Relaxed structures from a DFT study of these cases:
- an O vacancy near the interface of amorphous SiO2 on amorphous InGaZnO4
- an O vacancy with added F near the interface of amorphous SiO2 on amorphous InGaZnO4

They can include metastable forms and reference structures, such as a clean host or a free molecule. Learned potentials proposed many of the starting structures, and made any amorphous part.

A periodic cell (FGa20In20O150Si35Zn20, net moment 1 μB), relaxed in r2SCAN:
246
Lattice="11 0 0 0 11 0 0 0 26.3236" pbc="T T T"
Si 9.321 10.091 0.114
O 4.755 10.294 0.081
O 7.629 9.976 0.187
O 6.727 1.896 0.406
O 9.766 0.561 0.461
O 1.558 7.48 0.523
Zn 8.845 2.16 0.627
O 4.649 3.751 0.585
Zn 0.458 5.79 0.595
Ga 6.285 0.162 0.742
O 2.155 2.52 0.734
O 2.098 10.43 0.823
In 5.41 5.803 0.936
O 9.552 6.027 1.006
O 6.654 7.471 1.159
O 10.009 9.041 1.172
In 8.646 7.578 1.915
Ga 0.931 8.733 1.905
Zn 2.997 3.889 1.984
In 1.894 1.017 2.201
O 9.04 3.248 2.2
O 1.063 4.744 2.205
O 6.065 10.792 2.505
O 4.308 5.414 2.684
Zn 4.625 9.387 2.71
O 2.718 8.467 2.837
Ga 10.688 3.627 2.876
O 10.962 7.489 3.09
O 0.737 10.257 3.146
O 6.005 2.852 3.17
O 0.446 2.027 3.33
O 3.515 10.942 3.327
O 3.141 2.548 3.448
Zn 7.862 2.498 3.498
O 8.168 8.556 3.685
Ga 5.56 4.519 3.793
Zn 3.67 7.002 3.752
O 7.022 5.638 3.921
Zn 0.804 5.921 3.914
Zn 7.41 10.296 3.881
In 5.039 1.214 4.015
O 8.56 0.834 4.247
Ga 2.251 9.855 4.158
O 5.143 8.226 4.262
O 10.365 4.541 4.513
In 10.647 0.619 4.666
In 9.967 8.19 4.799
O 2.425 6.145 4.939
Zn 6.837 7.412 4.884
Ga 2.564 2.223 5.178
O 6.163 10.893 5.289
O 1.759 0.57 5.397
In 8.402 4.949 5.392
O 4.773 4.593 5.457
O 7.295 3.157 5.58
O 2.659 9.017 5.709
O 10.583 9.85 5.778
O 4.266 1.901 5.922
O 8.601 6.969 5.864
Zn 5.034 9.317 5.976
O 0.201 7.007 6.105
O 10.117 1.872 6.316
O 1.873 3.571 6.28
Zn 10.877 3.666 6.34
Ga 3.164 4.992 6.29
In 7.931 1.245 6.37
Ga 1.902 7.535 6.518
Ga 5.639 3.512 6.74
O 6.218 7.941 6.944
O 9.455 4.779 7.296
In 2.001 10.495 7.256
O 3.028 6.4 7.448
Ga 10.009 6.631 7.509
O 8.172 10.505 7.481
O 6.143 1.834 7.617
O 4.249 10.148 7.576
Ga 4.515 0.969 7.667
O 6.602 4.915 7.659
Zn 10.043 9.833 7.653
O 4.012 3.914 7.906
Ga 7.52 8.829 7.889
O 2.752 1.272 8.204
O 1.575 8.624 8.177
Zn 10.37 1.668 8.348
O 9.22 8.126 8.293
Zn 5.663 6.606 8.364
O 0.326 0.004 8.467
O 8.498 2.224 8.457
Ga 2.402 3.044 8.452
Ga 7.967 4.03 8.604
O 0.565 3.258 8.748
O 0.366 6.16 8.78
Ga 6.832 1.464 9.412
In 2.286 6.967 9.403
O 4.355 7.628 9.491
O 6.842 9.079 9.601
O 5.041 0.712 9.688
Ga 10.777 4.679 9.662
In 4.762 9.61 9.741
Zn 4.847 4.112 9.844
O 6.63 3.297 9.927
O 8.943 4.907 9.93
Zn 0.93 9.651 9.98
O 3.136 3.043 10.248
O 6.268 6.088 10.427
O 3.471 5.564 10.582
O 2.844 10.12 10.734
O 10.311 10.326 10.844
O 7.678 0.692 10.858
In 8.365 9.616 10.898
In 3.147 1.128 10.961
O 1.383 8.008 11.089
Ga 7.919 5.845 11.217
O 0.533 4.975 11.325
Ga 4.77 6.732 11.319
O 9.767 2.525 11.408
Zn 2.362 4.27 11.532
O 8.957 7.3 11.657
Ga 10.569 0.899 11.805
In 7.736 2.664 11.809
O 1.269 1.599 11.947
O 4.755 8.501 12.038
O 5.707 2.506 12.348
In 0.136 6.909 12.345
Zn 10.567 3.838 12.61
O 7.606 4.646 12.587
In 2.69 8.938 12.723
O 7.57 9.471 12.821
O 3.6 1.106 13.045
O 4.563 5.72 13.076
O 9.919 0.063 13.39
O 2.182 6.869 13.388
Si 5.102 1.532 13.532
O 2.447 4.169 13.461
Zn 8.506 7.893 13.548
Ga 5.75 9.195 13.523
O 10.232 5.502 13.641
O 5.924 0.129 13.653
Zn 7.904 0.21 13.685
O 10.401 8.398 13.683
O 1.362 10.173 13.752
In 5.95 4.217 13.893
Si 3.109 5.626 13.894
In 1.891 2.021 13.972
O 8.206 2.101 13.998
O 10.848 2.685 14.138
Si 10.825 9.896 14.13
O 6.633 7.748 14.39
O 4.071 9.211 14.507
O 5.091 2.528 14.78
Si 9.453 2.547 14.966
Si 9.749 5.453 15.183
O 8.645 6.649 15.402
O 9.074 4.027 15.524
O 6.348 5.294 15.536
O 3.413 5.653 15.484
Si 6.991 6.728 15.615
O 10.35 10.034 15.691
O 2.106 2.017 15.95
O 0.025 5.682 16.132
Si 4.042 9.686 16.075
O 9.701 1.549 16.21
O 5.367 10.59 16.276
O 2.728 10.512 16.495
O 7.883 10.757 16.48
Si 9.488 0.007 16.648
Si 3.582 5.12 17.01
O 6.643 7.409 17.036
Si 2.458 1.002 17.12
O 4.38 3.739 17.055
O 4.205 8.454 17.096
Si 6.497 0.181 17.245
O 6.303 1.782 17.392
O 2.085 4.958 17.63
Si 0.565 5.508 17.633
Si 4.947 2.522 17.921
Si 5.253 7.498 17.87
O 3.776 1.411 17.993
O 4.453 6.104 17.968
O 1.252 0.947 18.195
O 9.921 10.758 18.176
O 0.533 6.992 18.288
O 10.588 4.532 18.487
O 6.44 10.536 18.732
Si 10.916 0.71 19.038
O 10.062 2.063 19.291
O 5.729 8.069 19.32
O 5.331 3.091 19.403
O 2.573 8.071 19.614
Si 1.111 7.377 19.732
Si 10.347 3.57 19.764
Si 5.843 9.597 19.897
O 4.312 9.943 20.316
O 3.128 4.117 20.419
O 0.291 0.041 20.45
O 0.133 8.416 20.492
Si 4.696 3.888 20.63
O 1.258 6.029 20.602
O 0.669 3.497 20.682
O 9.122 4.116 20.703
O 5.329 5.359 20.875
Si 3.311 8.805 20.864
Si 1.756 4.585 21.108
Si 0.599 9.733 21.328
O 6.695 9.759 21.255
O 4.049 7.642 21.74
O 2.164 9.554 21.718
O 4.969 3.043 22.012
Si 5.027 6.403 22.081
Si 8.82 3.972 22.285
F 3.26 1.905 22.354
O 7.516 3.055 22.532
O 6.478 6.974 22.457
O 1.91 4.718 22.703
O 10.815 9.844 22.715
O 6.066 0.834 22.848
Si 6.734 10.358 22.777
O 8.904 8.047 22.858
Si 6.104 2.421 23.01
O 10.145 3.413 23.018
O 8.542 5.415 23.03
O 8.315 10.608 23.091
Si 7.861 6.889 23.243
O 4.375 5.546 23.322
Si 9.428 9.492 23.414
Si 2.92 5.061 23.899
O 6.074 9.377 23.856
O 5.756 2.874 24.523
Si 10.573 3.431 24.587
O 2.369 6.361 24.712
O 0.747 2.349 24.822
O 2.968 3.721 24.82
O 7.594 6.931 24.853
O 9.698 9.451 24.997
O 2.841 9.089 25.087
O 3.004 0.927 25.16
O 10.906 4.926 25.179
O 9.14 3.162 25.345
Si 2.256 2.375 25.435
In 8.712 5.263 25.647
Si 2.758 7.576 25.712
In 6.188 8.458 25.654
Si 3.156 10.475 25.914
Si 5.944 3.21 26.098
O 4.313 7.277 26.191
O 6.874 4.552 26.302

A periodic cell (FGa20In20O150Si35Zn20, net moment 1 μB), relaxed in r2SCAN:
246
Lattice="11 0 0 0 11 0 0 0 26.3236" pbc="T T T"
O 6.876 4.51 0.048
Si 9.272 10.029 0.124
O 4.736 10.295 0.06
O 7.583 9.944 0.21
O 9.746 0.513 0.334
O 6.721 1.871 0.454
O 1.51 7.494 0.544
Zn 8.853 2.117 0.591
O 4.625 3.729 0.586
Zn 0.429 5.78 0.56
Ga 6.256 0.141 0.749
O 2.141 2.51 0.727
O 2.094 10.439 0.823
In 5.394 5.779 0.929
O 9.526 6.027 0.965
O 6.643 7.44 1.163
O 9.96 9.055 1.252
In 8.621 7.538 1.937
Ga 0.888 8.719 1.928
Zn 2.991 3.88 1.975
In 1.905 1.01 2.202
O 9.059 3.204 2.169
O 1.055 4.74 2.184
O 6.042 10.768 2.514
O 4.305 5.4 2.687
Zn 4.604 9.368 2.716
O 2.698 8.455 2.847
Ga 10.693 3.611 2.856
O 10.936 7.464 3.1
O 6.008 2.842 3.172
O 0.729 10.248 3.152
O 0.457 2.018 3.332
O 3.508 10.932 3.339
O 3.146 2.542 3.444
Zn 7.866 2.479 3.463
Zn 3.663 6.988 3.744
O 8.146 8.531 3.705
Ga 5.566 4.513 3.788
O 7.03 5.632 3.917
Zn 0.803 5.905 3.9
Zn 7.406 10.28 3.875
In 5.042 1.202 4.014
O 8.559 0.821 4.23
Ga 2.243 9.845 4.162
O 5.131 8.212 4.267
O 10.363 4.525 4.497
In 10.645 0.611 4.66
In 9.955 8.179 4.806
O 2.418 6.13 4.931
Zn 6.828 7.396 4.894
Ga 2.568 2.213 5.173
O 6.171 10.888 5.294
O 1.756 0.567 5.404
In 8.408 4.936 5.387
O 4.781 4.59 5.451
O 7.297 3.15 5.577
O 2.664 9.013 5.713
O 10.576 9.843 5.77
O 4.269 1.892 5.921
O 8.605 6.949 5.884
Zn 5.031 9.312 5.969
O 0.201 7.004 6.103
O 10.112 1.87 6.304
O 1.881 3.559 6.282
Zn 10.884 3.659 6.32
Ga 3.169 4.987 6.28
In 7.929 1.237 6.355
Ga 1.901 7.531 6.513
Ga 5.651 3.511 6.734
O 6.229 7.943 6.93
O 9.467 4.764 7.292
In 2.026 10.495 7.256
O 3.028 6.394 7.437
Ga 10.009 6.626 7.505
O 8.188 10.511 7.483
O 6.158 1.837 7.618
O 6.615 4.917 7.648
Zn 10.061 9.834 7.648
O 4.264 10.148 7.576
Ga 4.536 0.967 7.667
O 4.024 3.915 7.894
Ga 7.533 8.832 7.871
O 2.778 1.269 8.225
O 1.582 8.626 8.175
Zn 10.382 1.672 8.329
Zn 5.678 6.604 8.349
O 9.23 8.13 8.295
O 0.345 0.013 8.447
Ga 2.414 3.045 8.438
O 8.511 2.22 8.464
Ga 7.985 4.032 8.589
O 0.579 3.256 8.748
O 0.374 6.161 8.77
Ga 6.862 1.458 9.42
In 2.299 6.966 9.391
O 4.369 7.627 9.463
O 6.864 9.087 9.585
O 5.077 0.706 9.692
Ga 10.79 4.681 9.656
In 4.786 9.604 9.742
Zn 4.859 4.114 9.828
O 6.644 3.303 9.912
O 8.954 4.924 9.917
Zn 0.959 9.659 9.966
O 3.155 3.057 10.235
O 6.292 6.105 10.408
O 3.491 5.571 10.573
O 2.868 10.128 10.721
O 10.339 10.348 10.812
O 7.715 0.706 10.891
In 3.164 1.137 10.932
In 8.415 9.591 10.853
O 1.415 8.021 11.079
Ga 7.944 5.887 11.197
O 0.553 5.009 11.313
Ga 4.79 6.736 11.299
O 9.79 2.574 11.37
Zn 2.374 4.278 11.516
O 8.988 7.34 11.635
Ga 10.586 0.94 11.751
In 7.758 2.734 11.771
O 1.288 1.626 11.908
O 4.796 8.515 11.986
O 5.732 2.557 12.343
In 0.168 6.947 12.344
Zn 10.571 3.895 12.59
O 7.631 4.698 12.575
In 2.731 8.954 12.702
O 7.604 9.481 12.774
O 3.616 1.139 13.019
O 4.579 5.74 13.073
O 9.948 0.111 13.342
O 2.459 4.187 13.445
O 2.207 6.894 13.39
Zn 7.926 0.28 13.488
Si 5.12 1.563 13.509
Zn 8.537 7.919 13.55
Ga 5.811 9.212 13.462
O 5.952 0.162 13.602
O 10.248 5.563 13.637
O 10.419 8.447 13.677
O 1.393 10.205 13.698
In 1.899 2.049 13.936
In 5.971 4.239 13.887
Si 3.125 5.639 13.89
O 8.22 2.145 13.954
O 10.86 2.735 14.096
Si 10.856 9.952 14.093
O 6.674 7.781 14.386
O 4.164 9.196 14.442
O 5.085 2.546 14.767
Si 9.463 2.605 14.919
Si 9.763 5.506 15.18
O 8.66 6.695 15.42
O 9.075 4.08 15.477
O 6.364 5.321 15.522
O 3.412 5.634 15.483
Si 7.003 6.756 15.619
O 10.414 10.135 15.659
O 1.989 1.987 15.937
Si 4.169 9.665 16.004
O 0.029 5.733 16.141
O 9.719 1.645 16.183
O 2.857 10.534 16.294
O 5.536 10.498 16.262
Si 9.616 0.117 16.659
O 8.03 10.788 16.724
Si 2.479 0.931 17.01
Si 3.556 5.104 17.015
O 4.203 8.448 17.046
O 4.375 3.733 17.081
O 6.626 7.404 17.05
Si 6.559 0.172 17.308
O 6.264 1.762 17.39
O 2.051 4.894 17.607
Si 0.543 5.489 17.644
O 3.722 1.388 17.947
Si 4.915 2.497 17.941
Si 5.224 7.502 17.868
O 4.399 6.121 17.965
O 1.273 0.571 18.081
O 10.252 10.885 18.142
O 10.488 4.531 18.43
O 0.577 6.945 18.36
O 6.422 10.568 18.799
O 5.667 8.103 19.316
Si 0.251 0.807 19.384
O 10.188 2.061 19.355
O 5.286 3.008 19.436
O 2.565 8.307 19.553
Si 1.283 7.331 19.748
Si 10.252 3.616 19.753
Si 5.84 9.606 19.945
F 1.468 1.48 20.223
O 1.881 6.014 20.438
O 4.346 10.028 20.417
O 10.933 10.644 20.474
O 3.026 3.669 20.569
Si 4.621 3.724 20.71
O 8.951 4.027 20.664
O 0.249 8.074 20.745
O 0.462 3.87 20.753
O 5.028 5.296 20.837
Si 3.294 8.904 20.886
Si 1.822 4.568 21.117
O 6.734 9.716 21.279
Si 0.537 9.525 21.438
O 4.003 7.686 21.716
O 2.132 9.616 21.752
Si 4.913 6.385 22.029
O 5.008 2.956 22.071
Si 8.774 3.884 22.272
O 6.424 6.862 22.309
O 7.563 2.882 22.593
O 1.884 4.779 22.715
Si 6.741 10.282 22.815
O 8.814 7.934 22.861
O 10.818 9.622 22.863
O 6.049 0.739 22.952
O 10.134 3.389 22.992
O 8.448 5.316 23.024
Si 6.115 2.34 23.053
Si 7.743 6.786 23.196
O 8.319 10.505 23.167
O 4.332 5.593 23.35
Si 9.379 9.332 23.479
O 6.057 9.25 23.833
Si 2.894 5.069 23.922
O 5.774 2.836 24.563
Si 10.547 3.423 24.561
O 0.724 2.347 24.819
O 2.959 3.688 24.785
O 2.337 6.326 24.795
O 7.434 6.819 24.802
O 2.976 0.918 25.13
O 2.814 9.075 25.097
O 9.592 9.23 25.071
O 10.873 4.921 25.151
O 9.12 3.15 25.328
Si 2.231 2.365 25.43
In 8.67 5.244 25.615
In 6.161 8.419 25.664
Si 2.727 7.575 25.751
Si 3.135 10.472 25.902
Si 5.941 3.18 26.132
O 4.275 7.282 26.248

A periodic cell (FGa20In20O150Si35Zn20, charge +1), relaxed in r2SCAN:
246
Lattice="11 0 0 0 11 0 0 0 26.3236" pbc="T T T"
O 6.885 4.514 0.048
Si 9.278 10.039 0.121
O 4.731 10.286 0.085
O 7.589 9.945 0.213
O 9.751 0.519 0.37
O 6.729 1.874 0.466
O 1.516 7.491 0.537
Zn 8.857 2.128 0.584
O 4.638 3.728 0.596
Zn 0.423 5.789 0.558
Ga 6.262 0.142 0.748
O 2.148 2.509 0.738
O 2.083 10.424 0.83
In 5.392 5.785 0.909
O 9.515 6.035 0.959
O 6.612 7.466 1.171
O 9.967 9.055 1.244
In 8.598 7.554 1.905
Ga 0.897 8.732 1.901
Zn 3.008 3.877 1.967
In 1.909 1.008 2.202
O 9.079 3.2 2.177
O 1.064 4.742 2.184
O 6.049 10.779 2.52
O 4.315 5.408 2.685
Zn 4.616 9.37 2.694
O 2.725 8.456 2.84
Ga 10.712 3.611 2.86
O 10.971 7.474 3.095
O 6.023 2.848 3.188
O 0.737 10.247 3.161
O 3.513 10.934 3.346
O 0.483 2.027 3.36
O 3.164 2.547 3.451
Zn 7.875 2.48 3.452
Zn 3.683 6.99 3.74
O 8.154 8.537 3.694
Ga 5.572 4.522 3.784
O 7.036 5.639 3.925
Zn 0.829 5.909 3.872
Zn 7.418 10.287 3.862
In 5.043 1.21 4.011
Ga 2.257 9.828 4.15
O 8.568 0.83 4.24
O 5.144 8.227 4.28
O 10.381 4.526 4.505
In 10.656 0.608 4.66
In 9.968 8.178 4.783
O 2.427 6.143 4.94
Zn 6.843 7.406 4.892
Ga 2.566 2.214 5.169
O 6.198 10.903 5.298
O 1.752 0.572 5.424
In 8.424 4.939 5.374
O 4.789 4.592 5.452
O 7.31 3.159 5.599
O 2.655 9.018 5.719
O 10.537 9.851 5.772
O 4.266 1.885 5.928
O 8.612 6.955 5.876
Zn 5.052 9.321 5.971
O 0.2 7.021 6.11
In 7.916 1.228 6.349
O 10.115 1.867 6.324
O 1.888 3.559 6.296
Zn 10.889 3.668 6.32
Ga 3.18 4.988 6.283
Ga 1.909 7.519 6.492
Ga 5.665 3.521 6.734
O 6.244 7.957 6.946
O 9.467 4.773 7.298
In 2.039 10.496 7.258
O 3.034 6.402 7.439
Ga 10.006 6.637 7.502
O 8.172 10.542 7.545
O 6.161 1.844 7.624
Zn 10.047 9.842 7.641
O 4.276 10.153 7.571
Ga 4.539 0.975 7.663
O 6.606 4.923 7.675
O 4.03 3.919 7.895
Ga 7.534 8.846 7.904
O 1.581 8.645 8.191
O 2.78 1.264 8.255
Zn 10.379 1.682 8.33
Zn 5.673 6.611 8.348
O 9.234 8.141 8.301
Ga 2.416 3.052 8.431
O 0.335 0.017 8.464
O 8.522 2.236 8.479
Ga 7.989 4.045 8.597
O 0.58 3.257 8.756
O 0.374 6.171 8.77
Ga 6.871 1.456 9.411
In 2.298 6.97 9.387
O 4.37 7.631 9.469
O 6.867 9.071 9.625
O 5.088 0.701 9.698
Ga 10.788 4.691 9.651
Zn 4.873 4.128 9.819
In 4.79 9.604 9.751
O 6.654 3.291 9.932
O 8.953 4.934 9.928
Zn 0.945 9.641 9.947
O 3.165 3.067 10.231
O 6.274 6.083 10.423
O 3.474 5.585 10.572
O 2.855 10.122 10.71
O 10.342 10.341 10.81
O 7.724 0.699 10.886
In 3.153 1.135 10.892
In 8.412 9.573 10.902
O 1.391 8.032 11.076
Ga 7.932 5.886 11.204
O 0.538 5.007 11.318
Ga 4.778 6.742 11.305
O 9.8 2.563 11.384
Zn 2.368 4.283 11.504
O 8.957 7.353 11.658
Ga 10.592 0.927 11.767
In 7.774 2.715 11.79
O 1.29 1.619 11.897
O 4.79 8.522 11.997
O 5.747 2.55 12.359
In 0.169 6.944 12.359
Zn 10.582 3.889 12.605
O 7.64 4.686 12.58
In 2.719 8.972 12.706
O 7.607 9.491 12.84
O 3.624 1.115 12.984
O 4.571 5.736 13.065
O 9.926 0.084 13.336
O 2.445 4.187 13.43
O 2.204 6.896 13.376
Si 5.111 1.542 13.498
Ga 5.783 9.201 13.493
O 5.955 0.155 13.627
Zn 7.931 0.251 13.644
O 10.252 5.552 13.642
Zn 8.534 7.908 13.589
O 10.419 8.439 13.686
O 1.374 10.223 13.699
In 1.905 2.035 13.914
In 5.971 4.258 13.869
Si 3.114 5.634 13.885
O 8.22 2.129 13.978
O 10.856 2.709 14.095
Si 10.845 9.944 14.119
O 6.644 7.747 14.37
O 4.125 9.216 14.45
O 5.066 2.561 14.733
Si 9.469 2.589 14.948
Si 9.764 5.498 15.189
O 8.646 6.688 15.398
O 9.077 4.071 15.478
O 6.367 5.297 15.525
O 3.411 5.625 15.473
Si 6.988 6.741 15.62
O 10.393 10.128 15.67
O 2.122 2.038 15.895
Si 4.116 9.681 16.024
O 9.734 1.628 16.198
O 0.02 5.734 16.152
O 2.808 10.544 16.34
O 5.475 10.527 16.251
O 7.975 10.802 16.559
Si 9.58 0.096 16.693
Si 2.487 0.98 17.033
Si 3.554 5.094 17.008
O 6.607 7.402 17.036
O 4.185 8.447 17.04
O 4.402 3.738 17.069
Si 6.55 0.175 17.263
O 6.281 1.771 17.365
O 2.049 4.864 17.589
Si 0.542 5.463 17.654
O 3.761 1.398 17.948
Si 4.946 2.511 17.943
Si 5.206 7.503 17.865
O 1.229 0.783 18.022
O 4.384 6.121 17.955
O 10.103 10.865 18.178
O 10.488 4.499 18.426
O 0.587 6.912 18.377
O 6.457 10.549 18.749
Si 0.126 0.744 19.28
O 5.669 8.103 19.304
O 10.109 2.042 19.375
O 5.325 3.029 19.432
O 2.575 8.28 19.548
Si 10.241 3.59 19.756
Si 1.307 7.29 19.76
Si 5.851 9.615 19.915
F 1.35 1.349 20.228
O 1.912 5.969 20.435
O 4.35 10.038 20.368
O 10.886 10.564 20.417
O 3.041 3.613 20.555
Si 4.634 3.729 20.704
O 0.481 3.817 20.73
O 8.968 4.064 20.682
O 4.993 5.313 20.824
O 0.279 8.023 20.775
Si 3.303 8.917 20.863
Si 1.836 4.516 21.105
O 6.731 9.731 21.257
Si 0.538 9.5 21.421
O 4.013 7.714 21.717
O 2.133 9.639 21.713
Si 4.905 6.398 22.021
O 5.037 2.986 22.072
Si 8.79 3.9 22.284
O 6.427 6.851 22.302
O 7.587 2.889 22.61
O 1.898 4.729 22.705
O 10.825 9.623 22.848
Si 6.745 10.294 22.794
O 6.055 0.752 22.936
O 8.812 7.942 22.867
O 10.155 3.409 22.997
Si 6.134 2.35 23.052
O 8.454 5.324 23.061
O 8.323 10.515 23.147
Si 7.739 6.797 23.2
O 4.327 5.606 23.345
Si 9.384 9.346 23.467
O 6.059 9.266 23.818
Si 2.894 5.065 23.912
O 5.783 2.831 24.568
Si 10.561 3.426 24.565
O 0.734 2.349 24.83
O 2.967 3.698 24.803
O 2.32 6.329 24.769
O 7.423 6.837 24.808
O 2.813 9.077 25.093
O 9.603 9.262 25.061
O 2.983 0.917 25.151
O 10.88 4.924 25.161
O 9.131 3.152 25.328
Si 2.241 2.369 25.437
In 8.673 5.251 25.591
In 6.147 8.43 25.646
Si 2.722 7.569 25.729
Si 3.132 10.467 25.909
Si 5.952 3.182 26.133
O 4.271 7.272 26.221

A periodic cell (FGa20In20O150Si35Zn20, charge -1), relaxed in r2SCAN:
246
Lattice="11 0 0 0 11 0 0 0 26.3236" pbc="T T T"
O 6.903 4.521 0.017
O 4.791 10.307 0.005
Si 9.309 10.037 0.095
O 7.618 9.945 0.19
O 9.776 0.519 0.341
O 6.761 1.878 0.471
O 1.53 7.505 0.533
Zn 8.888 2.127 0.593
O 4.666 3.728 0.586
Zn 0.436 5.791 0.569
Ga 6.295 0.141 0.743
O 2.182 2.531 0.727
O 2.162 10.469 0.818
In 5.409 5.786 0.905
O 9.526 6.045 0.937
O 6.636 7.462 1.143
O 9.988 9.048 1.218
In 8.615 7.558 1.9
Ga 0.901 8.706 1.931
Zn 3.002 3.893 1.983
In 1.927 1.019 2.198
O 9.063 3.212 2.176
O 1.056 4.745 2.191
O 6.051 10.758 2.503
O 4.314 5.405 2.672
Zn 4.622 9.363 2.735
O 2.719 8.455 2.848
Ga 10.699 3.61 2.863
O 10.951 7.459 3.096
O 0.745 10.244 3.135
O 6.005 2.836 3.172
O 0.455 2.007 3.314
O 3.141 2.545 3.449
O 3.522 10.931 3.35
Zn 7.866 2.482 3.463
O 8.155 8.537 3.678
Ga 5.563 4.51 3.783
Zn 3.671 6.984 3.752
O 7.026 5.623 3.912
Zn 0.799 5.899 3.923
Zn 7.413 10.283 3.875
In 5.049 1.2 4.026
O 8.562 0.825 4.231
Ga 2.249 9.847 4.163
O 5.142 8.205 4.29
O 10.367 4.512 4.506
In 10.648 0.612 4.659
In 9.953 8.176 4.793
O 2.426 6.124 4.933
Zn 6.84 7.396 4.894
Ga 2.566 2.21 5.181
O 6.178 10.882 5.292
O 1.752 0.561 5.401
O 4.776 4.582 5.448
In 8.406 4.928 5.385
O 7.294 3.144 5.575
O 2.654 9.009 5.713
O 10.571 9.84 5.761
O 4.264 1.886 5.921
O 8.596 6.947 5.851
Zn 5.05 9.309 5.998
O 0.199 6.994 6.088
O 10.118 1.854 6.316
O 1.874 3.561 6.281
Ga 3.17 4.985 6.291
In 7.936 1.239 6.367
Zn 10.876 3.649 6.351
Ga 1.894 7.529 6.519
Ga 5.647 3.513 6.739
O 6.241 7.953 6.973
O 9.46 4.771 7.286
In 2.009 10.487 7.265
O 3.027 6.398 7.442
Ga 10.014 6.618 7.5
O 8.185 10.508 7.487
O 6.142 1.833 7.611
O 6.609 4.92 7.646
Zn 10.055 9.82 7.644
O 4.25 10.147 7.582
Ga 4.513 0.967 7.681
O 4.014 3.911 7.895
Ga 7.534 8.841 7.934
O 2.745 1.275 8.198
O 1.56 8.618 8.166
O 9.234 8.116 8.276
Zn 10.36 1.659 8.366
Ga 2.396 3.047 8.44
Zn 5.68 6.609 8.376
O 8.497 2.238 8.45
O 0.325 10.997 8.47
Ga 7.963 4.042 8.617
O 0.556 3.258 8.744
O 0.385 6.151 8.755
Ga 6.825 1.49 9.407
In 2.29 6.982 9.401
O 4.36 7.639 9.476
O 6.87 9.103 9.646
O 5.032 0.725 9.682
Ga 10.779 4.69 9.659
In 4.781 9.615 9.777
O 6.627 3.316 9.922
Zn 4.841 4.111 9.853
O 8.947 4.95 9.911
Zn 0.914 9.679 10.005
O 3.124 3.056 10.233
O 6.284 6.109 10.424
O 3.48 5.574 10.574
O 2.842 10.133 10.728
O 7.659 0.713 10.839
O 10.308 10.372 10.874
In 3.131 1.143 10.961
In 8.357 9.681 10.988
O 1.383 8.027 11.08
Ga 7.932 5.863 11.227
O 0.521 5.013 11.322
Ga 4.781 6.743 11.315
O 9.756 2.547 11.407
Zn 2.343 4.287 11.515
O 8.953 7.33 11.685
Ga 10.563 0.933 11.865
O 1.267 1.634 11.944
In 7.732 2.623 11.857
O 4.795 8.537 11.986
O 5.687 2.535 12.328
In 0.143 6.961 12.368
Zn 10.521 3.902 12.6
O 7.627 4.642 12.575
In 2.708 8.968 12.722
O 7.62 9.528 12.927
O 3.596 1.114 13.03
O 4.574 5.742 13.065
O 9.911 0.098 13.441
O 2.453 4.191 13.433
O 2.202 6.893 13.38
Si 5.095 1.553 13.516
Ga 5.789 9.216 13.494
O 5.935 0.166 13.641
Zn 8.528 7.91 13.591
O 10.244 5.566 13.66
O 10.418 8.439 13.728
O 1.364 10.209 13.713
In 5.96 4.231 13.883
Si 3.118 5.637 13.883
Zn 7.904 0.202 14.04
In 1.888 2.055 13.97
O 8.203 2.144 14.03
O 10.842 2.745 14.098
Si 10.843 9.944 14.176
O 6.607 7.713 14.343
O 4.116 9.184 14.439
O 5.076 2.553 14.759
Si 9.471 2.612 14.969
Si 9.758 5.523 15.206
O 8.627 6.7 15.408
O 9.093 4.093 15.52
O 6.366 5.281 15.534
O 3.414 5.617 15.472
Si 6.965 6.733 15.599
O 10.42 10.115 15.741
O 2.102 2.075 15.937
Si 4.089 9.68 16.003
O 9.763 1.642 16.203
O 0.01 5.795 16.17
O 5.472 10.486 16.222
O 2.805 10.57 16.283
O 7.951 10.872 16.343
Si 9.583 0.116 16.725
Si 2.391 0.959 17.048
Si 3.544 5.078 17.006
O 6.578 7.416 17.006
O 4.15 8.456 17.043
O 4.375 3.72 17.094
Si 6.558 0.163 17.193
O 6.229 1.735 17.368
O 2.035 4.872 17.584
Si 0.535 5.481 17.662
Si 5.185 7.505 17.84
O 1.083 0.622 17.89
Si 4.878 2.456 17.941
O 4.375 6.118 17.943
O 3.678 1.374 17.979
O 9.803 10.921 18.264
O 10.472 4.515 18.416
O 0.604 6.91 18.424
O 6.543 10.484 18.665
Si 0.074 0.707 19.215
O 5.677 8.085 19.282
O 10.084 2.06 19.378
O 5.295 2.982 19.429
O 2.619 8.287 19.538
Si 10.245 3.592 19.744
Si 1.372 7.276 19.784
Si 5.904 9.605 19.856
F 1.292 1.399 20.117
O 4.41 10.054 20.322
O 10.944 10.48 20.331
O 2.034 5.953 20.41
O 3.048 3.568 20.628
Si 4.643 3.703 20.703
O 0.475 3.891 20.717
O 8.977 4.082 20.69
O 5.002 5.294 20.802
Si 3.354 8.946 20.835
O 0.386 7.969 20.857
Si 1.855 4.521 21.106
O 6.778 9.729 21.208
Si 0.599 9.508 21.386
O 4.073 7.737 21.689
O 2.198 9.667 21.7
Si 4.932 6.398 21.983
O 5.094 2.992 22.075
Si 8.825 3.904 22.286
O 6.465 6.82 22.268
O 7.636 2.882 22.638
O 1.887 4.766 22.708
Si 6.789 10.283 22.748
O 8.849 7.942 22.846
O 10.873 9.644 22.82
O 6.096 0.739 22.908
Si 6.177 2.337 23.049
O 10.191 3.417 23
O 8.486 5.325 23.078
O 8.364 10.513 23.106
Si 7.768 6.804 23.183
O 4.338 5.627 23.315
Si 9.435 9.352 23.429
O 6.114 9.244 23.77
Si 2.905 5.096 23.895
O 5.811 2.798 24.569
Si 10.595 3.438 24.568
O 0.771 2.363 24.826
O 2.994 3.73 24.79
O 2.345 6.361 24.759
O 7.443 6.852 24.787
O 9.636 9.271 25.029
O 3.027 0.95 25.123
O 2.837 9.1 25.087
O 10.915 4.935 25.161
O 9.17 3.159 25.335
Si 2.28 2.396 25.428
In 8.694 5.258 25.57
In 6.168 8.443 25.622
Si 2.74 7.594 25.729
Si 3.181 10.498 25.884
Si 5.979 3.178 26.127
O 4.288 7.29 26.221
